Na4CuI5 (Immm)

Na4CuI5 was modelled from Na4LiI5 (Immm; itself a constructed crystal) by replacing Li by Cu.

The geometry is from HSE06 (our DFT code, 420 eV cutoff) under symmetry constraints. Values from r2SCAN (our DFT code) and the machine-learned potential PET-OMat-S follow a separate relaxation.

Computing times, on virtual CPUs of a shared AMD EPYC server
Method | k-points | One run
HSE06 (our DFT code) | 5×5×5 | 54 s on 8 CPUs
r2SCAN (our DFT code) | 5×5×5 | 82 s on 1 CPU
SCAN (GPAW) | 5×5×5 | not given
mTASK (VASP) | 5×5×5 | not given
DD-RSH-CAM (our DFT code) | 3×3×3 | 78 s on 2 CPUs
G0W0@r2SCAN (VASP) | 3×3×3 | not given
evGW0@r2SCAN (VASP) | 2×2×2 | not given
PET-OMat-S | n/a | under 1 s on 1 CPU
One run is the wall time to compute the 10-atom cell from scratch, at fixed geometry with those k-points, plus any analysis of its bands, orbitals and charges, which differs between methods. One run of DD-RSH-CAM (our DFT code) leaves out the run for its permittivity.

A machine-learned potential finds that this structure, once disturbed, distorts and gains at least 57 meV per atom. Spin-orbit coupling is left out of the properties listed below, though the crystal holds I. The formation energy's elemental references include the I2 molecule.

{"space_group": "Immm (No. 71)", "abc_angstrom": [4.402, 6.417, 22.507], "angles": [90, 90, 90], "sites": [["Cu", "2a", 0, 0, 0], ["Na", "4i", 0, 0, 0.1944], ["Na", "4i", 0, 0, 0.4021], ["I", "2d", 0, 0.5, 0], ["I", "4j", 0.5, 0, 0.0865], ["I", "4j", 0, 0.5, 0.2013]]}

At 0 K, HSE06 finds it unstable, with imaginary vibration at the zone centre (down to 80i cm⁻¹).

Property | Method and value
Band gap (eV) | HSE06 gives 3.17, r2SCAN gives 2.13
Formation energy (eV/atom) | HSE06 gives −1.198, r2SCAN gives −1.265, PET-OMat-S gives −1.072
Volume per atom (Å³) | HSE06 gives 31.79, r2SCAN gives 31.28, PET-OMat-S gives 32.13
Highest TO phonon at Γ (cm⁻¹) | HSE06 gives 171, r2SCAN gives 176, PET-OMat-S gives 168

In HSE06 the gap is direct. The self-consistent evGW0@r2SCAN in the program VASP gives a band gap of 3.56 eV. The hybrid DD-RSH-CAM in our DFT code disagrees on the band gap, giving 4.81 eV. Local-orbital PBEsol in the program CP2K disagrees on the band gap, giving 1.19 eV.